Relaxed point defects in TaLi3Se4 (P-43m)

Each is one defect in a periodic cell, named by the atoms that it adds and removes. Nearby atoms may have rearranged, and its site needn't be the most stable one. Unless it was free, the lattice is the bulk crystal's, which may come from another functional.

Se in place of one Ta atom (Li18Se25Ta5, charge -3), relaxed in r2SCAN+rVV10:
48
Lattice="-6.1842 -6.1842 6.1842 -6.1842 6.1842 6.1842 -6.1842 0 -12.3685" pbc="T T T"
Se -7.708 -1.549 -10.71
Li -5.995 0.142 -9.772
Se -7.61 1.315 -7.648
Ta -6.194 -0.026 -6.285
Li -9.291 -0.078 -6.243
Li -12.327 3.148 -6.137
Li -12.161 -3.604 -5.979
Se -4.811 1.394 -4.907
Se -7.55 -1.378 -4.825
Se -10.975 1.259 -4.794
Se -10.498 -4.395 -4.322
Li -6.162 0.035 -3.16
Li -12.44 -0.06 -3.114
Se -16.9 -1.554 -1.518
Se -11.032 -1.383 -1.389
Se -4.797 -1.337 -1.395
Se -13.833 1.33 -1.427
Se -7.583 1.415 -1.405
Se -10.99 4.734 -1.424
Li -12.453 -3.125 -0.105
Li -12.465 3.064 -0.075
Li -6.147 -3.065 0.008
Ta -12.477 -0.03 -0.016
Li -9.35 0.022 -0.019
Ta -6.19 0.031 -0.018
Li -2.936 0.064 0.045
Li -6.197 3.134 0.009
Li -15.962 0.143 0.18
Se -7.586 -1.361 1.35
Se -13.809 -1.456 1.365
Se -11.083 1.376 1.375
Se -4.837 1.41 1.382
Se -7.589 4.843 1.376
Li -12.511 -0.007 3.06
Li -6.153 -0.038 3.114
Se -7.693 -4.505 4.68
Se -4.809 -1.468 4.771
Se -11.035 -1.356 4.764
Se -7.56 1.305 4.806
Se -13.754 1.445 4.818
Se -6.591 5.738 5.782
Li -15.488 -0.011 6.089
Li -9.256 -0.053 6.203
Ta -6.185 -0.118 6.18
Ta -12.378 0.038 6.188
Se -7.592 -1.469 7.557
Se -10.962 1.396 7.55
Li -12.335 0.054 9.43

Se in place of one Ta atom (Li18Se25Ta5, charge -2, atomic moments summing to 0.6 μB), relaxed in r2SCAN+rVV10:
48
Lattice="-6.1842 -6.1842 6.1842 -6.1842 6.1842 6.1842 -6.1842 0 -12.3685" pbc="T T T"
Li -6.073 0.059 -9.551
Se -7.608 1.316 -7.639
Ta -6.207 -0.035 -6.261
Li -9.304 -0.062 -6.233
Li -12.359 3.156 -6.169
Li -12.241 -3.373 -6.061
Se -4.828 1.381 -4.886
Se -7.571 -1.396 -4.822
Se -10.991 1.301 -4.809
Se -13.876 4.648 -4.609
Se -10.701 -4.574 -4.52
Li -12.425 -0.049 -3.122
Li -6.182 0.019 -3.144
Se -16.981 -1.538 -1.498
Se -11.018 -1.401 -1.401
Se -4.791 -1.349 -1.41
Se -13.817 1.331 -1.417
Se -7.58 1.41 -1.41
Se -10.998 4.745 -1.417
Li -12.447 -3.131 -0.09
Li -12.443 3.056 -0.061
Li -9.305 6.169 -0.067
Li -6.146 -3.068 -0.006
Ta -12.446 -0.038 -0.022
Li -9.321 0.008 -0.03
Ta -6.179 0.026 -0.026
Li -2.948 0.024 0.021
Li -6.211 3.123 0.013
Li -15.735 0.064 0.104
Se -7.574 -1.367 1.348
Se -13.797 -1.444 1.365
Se -11.056 1.364 1.367
Se -4.816 1.406 1.37
Se -7.594 4.834 1.388
Li -12.474 -0.011 3.072
Li -6.165 -0.015 3.091
Se -7.668 -4.6 4.701
Se -11.031 -1.364 4.785
Se -4.819 -1.441 4.766
Se -7.575 1.336 4.79
Se -13.762 1.428 4.814
Se -6.388 5.941 5.985
Ta -6.199 -0.077 6.166
Ta -12.386 0.029 6.198
Li -9.274 -0.028 6.19
Se -7.596 -1.442 7.547
Se -10.979 1.391 7.565
Li -12.352 0.015 9.423

Li in place of one Se atom (Li19Se23Ta6, charge -1, atomic moments summing to 1.2 μB), loosely relaxed in r2SCAN+rVV10:
48
Lattice="-6.1842 -6.1842 6.1842 -6.1842 6.1842 6.1842 -6.1842 0 -12.3685" pbc="T T T"
Li -6.246 -0.491 -9.29
Se -7.292 1.448 -7.841
Se -10.799 -1.33 -7.75
Li -9.105 0.145 -6.422
Ta -6.023 0.061 -6.271
Ta -12.179 -0.056 -6.237
Li -12.363 3.108 -6.15
Se -7.52 -1.316 -4.953
Se -10.842 1.391 -4.859
Se -13.402 -1.621 -4.828
Se -4.763 1.484 -4.774
Li -12.354 -3.889 -3.879
Li -6.231 0.045 -3.172
Li -12.326 0.113 -3.118
Se -4.926 -1.45 -1.475
Se -11.096 -1.379 -1.396
Se -7.656 1.358 -1.43
Se -13.76 1.499 -1.379
Se -10.765 4.795 -1.394
Se -17.031 -1.231 -1.127
Li -3.202 -0.156 -0.072
Ta -6.27 -0.052 -0.065
Li -6.213 3.041 -0.072
Li -9.349 -0.037 -0.009
Ta -0.171 0.007 0.036
Ta -12.427 0.064 0.012
Li -12.25 3.152 -0.049
Li -6.084 -3.14 0.117
Li -12.441 -3.038 0.072
Li -15.547 0.396 0.243
Se -4.856 1.32 1.301
Se -7.618 -1.437 1.367
Se -13.825 -1.267 1.443
Se -10.982 1.413 1.391
Se -7.453 4.754 1.449
Li -6.221 -0.019 3.036
Li -12.278 -0.018 3.128
Se -7.759 -4.834 4.762
Se -10.897 -1.449 4.825
Se -7.523 1.299 4.854
Se -13.626 1.35 4.892
Li -6.056 -3.154 5.681
Ta -12.242 -0.058 6.249
Li -9.122 -0.195 6.287
Li -15.358 0.023 6.317
Se -10.837 1.298 7.643
Se -7.766 4.666 7.562
Li -12.294 -0.021 9.391

Ta in place of one Se atom (Li18Se23Ta7, charge -1), loosely relaxed in r2SCAN+rVV10:
48
Lattice="-6.1842 -6.1842 6.1842 -6.1842 6.1842 6.1842 -6.1842 0 -12.3685" pbc="T T T"
Se -7.393 -0.943 -10.864
Li -6.191 0.589 -9.394
Se -10.931 -1.855 -7.417
Se -7.646 1.503 -7.378
Ta -6.155 0.072 -6.178
Li -9.232 -0.155 -6.128
Ta -12.238 -0.142 -6.053
Li -12.214 3.503 -5.998
Ta -11.525 -3.28 -5.366
Se -7.421 -1.528 -4.896
Se -13.581 -1.885 -4.766
Se -10.891 1.288 -4.691
Se -4.825 1.381 -4.661
Li -12.309 -0.192 -3.049
Li -6.125 -0.214 -3.046
Se -13.586 1.464 -1.477
Se -10.889 5.114 -1.514
Se -4.818 -1.63 -1.286
Se -7.552 1.161 -1.329
Se -11.061 -1.527 -1.215
Se -17.062 -0.979 -1.196
Li -12.071 3.168 -0.234
Li -3.005 -0.206 -0.067
Li -6.088 2.921 -0.07
Ta -12.365 0.073 0.027
Li -15.584 0.554 -0.002
Li -9.22 -6.147 0.133
Li -9.258 -0.194 0.116
Ta -6.145 -0.18 0.091
Li -6.123 -3.262 0.231
Li -12.554 -3.023 0.34
Se -10.867 1.427 1.339
Se -7.535 4.581 1.308
Se -4.719 1.241 1.377
Se -13.857 -1.071 1.496
Se -7.506 -1.508 1.58
Li -12.189 0.07 3.127
Li -5.959 -0.112 3.214
Se -7.978 -5.017 4.384
Se -10.842 -1.477 4.811
Li -7.354 -2.814 4.936
Se -7.502 1.125 4.884
Se -13.631 1.319 4.896
Ta -6.221 -5.513 6.138
Ta -12.278 -0.156 6.23
Li -9.156 -0.171 6.399
Se -10.94 1.157 7.717
Li -12.467 -0.273 9.373

Ta in place of one Se atom (Li18Se23Ta7, charge -2, atomic moments summing to 0.6 μB), loosely relaxed in r2SCAN+rVV10:
48
Lattice="-6.1842 -6.1842 6.1842 -6.1842 6.1842 6.1842 -6.1842 0 -12.3685" pbc="T T T"
Se -7.424 -0.912 -10.864
Li -6.066 0.623 -9.482
Se -10.811 -1.809 -7.425
Se -7.591 1.509 -7.43
Li -9.237 -0.111 -6.172
Ta -6.136 0.074 -6.201
Ta -12.235 -0.18 -6.052
Li -12.22 3.531 -5.994
Ta -11.58 -3.268 -5.438
Se -7.422 -1.498 -4.912
Se -10.903 1.304 -4.703
Se -4.819 1.386 -4.673
Se -13.574 -1.848 -4.645
Li -6.118 -0.217 -3.056
Li -12.345 -0.15 -3.05
Se -10.856 5.083 -1.496
Se -13.64 1.468 -1.423
Se -4.826 -1.638 -1.28
Se -7.564 1.143 -1.335
Se -11.073 -1.499 -1.205
Se -17.063 -0.96 -1.211
Li -12.096 3.167 -0.227
Li -3.012 -0.184 -0.092
Li -6.096 2.91 -0.096
Li -9.203 -6.156 0.14
Li -9.272 -0.192 0.137
Ta -6.156 -0.188 0.091
Ta -12.388 0.075 0.053
Li -15.667 0.583 0.12
Li -6.107 -3.274 0.261
Li -12.552 -3.024 0.322
Se -7.527 4.565 1.3
Se -4.737 1.242 1.369
Se -10.882 1.437 1.355
Se -13.847 -1.103 1.536
Se -7.507 -1.518 1.578
Li -12.191 0.064 3.142
Li -5.901 -0.159 3.237
Se -8.035 -4.995 4.311
Se -10.851 -1.492 4.803
Se -7.536 1.042 4.853
Se -13.618 1.319 4.913
Li -7.287 -2.835 4.965
Ta -6.283 -5.507 6.076
Ta -12.267 -0.168 6.232
Li -9.128 -0.244 6.447
Se -10.923 1.132 7.718
Li -12.484 -0.277 9.372

Ta in place of one Li atom (Li17Se24Ta7, charge +2), loosely relaxed in r2SCAN+rVV10:
48
Lattice="-6.1842 -6.1842 6.1842 -6.1842 6.1842 6.1842 -6.1842 0 -12.3685" pbc="T T T"
Li -6.115 -0.059 -9.194
Se -10.951 -1.375 -7.595
Se -7.56 1.353 -7.619
Li -12.31 -3.017 -6.223
Li -9.274 0.005 -6.192
Ta -6.196 -0.004 -6.163
Li -12.312 3.017 -6.171
Li -3.086 -0.005 -6.097
Se -7.602 -1.368 -4.774
Se -10.983 1.365 -4.77
Se -4.844 1.425 -4.796
Se -13.61 4.819 -4.829
Se -10.729 -4.744 -4.742
Li -12.422 -0.037 -3.181
Li -6.192 0.014 -3.063
Se -16.909 -1.425 -1.462
Se -11.114 -1.357 -1.372
Se -4.788 -1.375 -1.393
Se -13.997 1.444 -1.445
Se -7.591 1.391 -1.377
Se -10.974 4.757 -1.32
Li -12.416 -3.17 -0.042
Li -6.187 -3.075 -0.012
Ta -18.424 0.001 -0.005
Ta -15.458 0.007 -0.013
Ta -12.493 -0.003 -0.004
Li -9.272 -0.003 0.002
Ta -6.184 0.005 -0.002
Li -3.093 -0.008 -0.002
Li -6.183 3.086 0.005
Li -12.423 3.162 0.058
Se -14.017 -1.448 1.425
Se -7.58 -1.381 1.382
Se -11.119 1.343 1.364
Se -4.776 1.383 1.378
Se -7.523 4.812 1.442
Li -6.176 0 3.058
Li -12.441 0.032 3.175
Se -11.026 -1.38 4.746
Se -7.437 -4.824 4.83
Se -13.802 1.381 4.826
Se -7.523 1.421 4.783
Li -9.279 -0.002 6.094
Ta -12.367 0.004 6.182
Ta -6.168 0.001 6.156
Se -7.574 -1.413 7.511
Se -10.935 1.393 7.526
Li -12.307 0.066 9.187

Ta in place of one Li atom (Li17Se24Ta7, charge +1, atomic moments summing to 0.6 μB), loosely relaxed in r2SCAN+rVV10:
48
Lattice="-6.1842 -6.1842 6.1842 -6.1842 6.1842 6.1842 -6.1842 0 -12.3685" pbc="T T T"
Li -6.097 -0.054 -9.231
Se -10.953 -1.369 -7.591
Se -7.553 1.345 -7.619
Li -12.305 -3.055 -6.214
Li -9.274 0.012 -6.191
Ta -6.192 -0.005 -6.168
Li -12.309 3.053 -6.176
Li -3.09 -0.007 -6.09
Se -7.6 -1.362 -4.777
Se -10.99 1.359 -4.769
Se -4.842 1.423 -4.794
Se -13.634 4.8 -4.805
Se -10.755 -4.752 -4.748
Li -12.439 -0.031 -3.145
Li -6.201 0.022 -3.073
Se -16.938 -1.43 -1.444
Se -11.093 -1.376 -1.394
Se -4.795 -1.368 -1.395
Se -13.972 1.439 -1.439
Se -7.591 1.393 -1.37
Se -10.966 4.759 -1.315
Li -12.419 -3.135 -0.039
Li -6.187 -3.076 -0.014
Ta -18.446 -0.002 -0.001
Ta -15.46 0.006 -0.009
Ta -12.471 -0.006 -0.008
Li -9.306 -0.005 0.002
Ta -6.183 0.009 -0.003
Li -3.059 -0.008 -0.005
Li -12.429 3.125 0.048
Li -6.183 3.092 0.006
Se -13.987 -1.446 1.413
Se -7.573 -1.375 1.382
Se -11.101 1.359 1.386
Se -4.776 1.385 1.372
Se -7.517 4.814 1.442
Li -12.464 0.019 3.132
Li -6.168 0.007 3.067
Se -11.032 -1.379 4.746
Se -7.455 -4.808 4.806
Se -13.804 1.384 4.836
Se -7.525 1.419 4.78
Li -9.275 -0.004 6.086
Ta -12.368 0.007 6.181
Ta -6.173 0 6.16
Se -7.58 -1.411 7.505
Se -10.934 1.396 7.516
Li -12.281 0.052 9.229

Ta in place of one Li atom (Li17Se24Ta7, charge +3, atomic moments summing to 0.7 μB), loosely relaxed in r2SCAN+rVV10:
48
Lattice="-6.1842 -6.1842 6.1842 -6.1842 6.1842 6.1842 -6.1842 0 -12.3685" pbc="T T T"
Li -6.11 -0.39 -9.144
Se -7.498 1.229 -7.721
Se -10.902 -1.375 -7.631
Li -9.274 0.038 -6.21
Ta -6.2 -0.05 -6.135
Li -3.087 0.004 -6.018
Li -12.466 2.933 -6.026
Se -10.778 -4.938 -4.766
Se -4.879 1.458 -4.825
Se -7.662 -1.313 -4.708
Se -11.03 1.303 -4.739
Li -12.415 -0.227 -3.231
Li -6.31 0.187 -3.059
Se -4.835 -1.225 -1.461
Se -17.006 -1.457 -1.398
Se -10.901 -1.321 -1.411
Se -13.936 1.313 -1.37
Se -7.638 1.542 -1.312
Se -10.949 4.615 -1.157
Li -12.23 -3.266 -0.346
Li -6.182 -2.962 -0.077
Ta -15.46 -0.104 -0.02
Ta -12.314 -0.075 -0.003
Ta -6.187 0.13 -0.003
Li -3.175 0.071 -0.031
Li -9.195 0.067 0.058
Li -6.197 3.201 0.064
Li -12.425 3.136 0.323
Se -13.932 -1.55 1.281
Se -1.446 -1.389 1.346
Se -7.525 -1.297 1.398
Se -4.75 1.497 1.367
Se -11.065 1.252 1.472
Se -7.445 4.954 1.536
Li -6.073 0.06 3.047
Li -12.621 0.041 3.193
Se -11.104 -1.307 4.715
Se -7.506 -4.831 4.803
Se -7.505 1.393 4.761
Se -13.87 1.463 4.866
Li -6.088 -3.046 6.034
Li -9.276 -0.019 6.033
Ta -6.166 -0.048 6.122
Ta -12.364 0.118 6.183
Ta -6.237 6.123 6.179
Se -7.582 -1.51 7.418
Se -10.859 1.527 7.431
Li -12.168 0.256 9.174

One interstitial Li atom (Li37Se48Ta12, charge +1), loosely relaxed in r2SCAN+rVV10:
97
Lattice="6.1842 12.3685 6.1842 6.1842 6.1842 -12.3685 -6.1842 12.3685 -6.1842" pbc="T T T"
Li 0.075 18.632 -15.473
Se 1.4 17.187 -13.795
Li 6 9.278 -12.364
Ta -0.007 12.388 -12.364
Li 3.076 12.398 -12.364
Li 0.01 15.478 -12.405
Li 6.16 15.475 -12.37
Ta 0.01 18.57 -12.407
Li 3.101 18.55 -12.377
Li 6.193 21.646 -12.356
Li 3.091 24.741 -12.356
Li 6.168 27.816 -12.369
Ta 6.19 12.361 -12.31
Ta 6.188 18.557 -12.343
Se 1.375 13.788 -10.976
Se -1.374 17.185 -11.018
Se 4.793 17.172 -10.966
Se 7.571 19.943 -10.961
Se 1.394 19.954 -11.019
Se 4.801 23.352 -10.981
Se 4.767 11.02 -10.93
Se 7.536 13.784 -10.935
Li -0.068 12.456 -9.285
Li 0.019 18.57 -9.343
Li 6.179 18.564 -9.254
Li 6.187 24.739 -9.276
Li 6.166 12.394 -9.222
Se 4.812 7.591 -7.611
Se 1.327 11.041 -7.587
Se 7.566 11.002 -7.57
Se 1.418 17.204 -7.623
Se 1.396 23.355 -7.577
Se 7.573 23.363 -7.551
Se 4.798 26.134 -7.579
Se -1.446 13.818 -7.476
Se 4.788 13.773 -7.543
Se 7.571 17.177 -7.548
Se 4.799 19.96 -7.546
Ta 0.009 6.182 -6.173
Li 3.101 6.203 -6.218
Li 0.024 9.265 -6.18
Li 6.178 9.292 -6.197
Li -3.092 12.189 -6.189
Li 3.102 12.354 -6.191
Ta 6.185 12.382 -6.168
Li -3.091 15.465 -6.185
Li 0.183 15.465 -6.188
Li 6.183 15.476 -6.159
Ta -0.007 18.547 -6.247
Li 3.106 18.569 -6.168
Ta 6.185 18.569 -6.163
Li 9.264 18.553 -6.156
Li 0.022 21.658 -6.186
Li 6.186 21.661 -6.154
Li 3.091 24.751 -6.193
Ta -0.01 12.38 -6.128
Se -4.736 13.816 -4.9
Se -1.446 17.111 -4.897
Se 1.408 7.563 -4.785
Se 4.798 10.984 -4.793
Se 1.412 13.725 -4.751
Se 7.573 13.762 -4.786
Se 4.791 17.183 -4.78
Se 11.043 17.222 -4.787
Se 1.328 19.885 -4.784
Se 7.579 19.952 -4.776
Se 4.788 23.38 -4.782
Se -1.354 10.958 -4.749
Li 0.078 6.116 -3.097
Li 6.189 12.37 -3.092
Li -0.072 18.481 -3.085
Li 6.185 18.563 -3.077
Li 0.015 12.358 -3.036
Se -1.332 7.515 -1.401
Se 4.832 7.599 -1.443
Se 1.39 10.977 -1.357
Se -1.373 13.756 -1.377
Se 4.803 13.758 -1.396
Se 1.38 17.161 -1.398
Se 7.572 17.17 -1.386
Se -1.397 19.932 -1.397
Se 4.802 19.945 -1.363
Se 1.352 23.325 -1.44
Se 1.443 4.739 -1.289
Li 3.092 6.37 -0.004
Li 3.095 12.389 0.004
Ta 6.187 12.371 -0.016
Li 6.184 15.461 -0.007
Li 3.095 18.538 0.006
Ta -0.002 18.551 -0.004
Se 4.799 10.975 1.362
Se 7.566 13.756 1.383
Se 4.813 17.16 1.405
Se 1.386 19.943 1.377
Li 6.169 12.363 3.038
Se 4.768 13.725 4.753
Ta 6.193 12.377 6.122
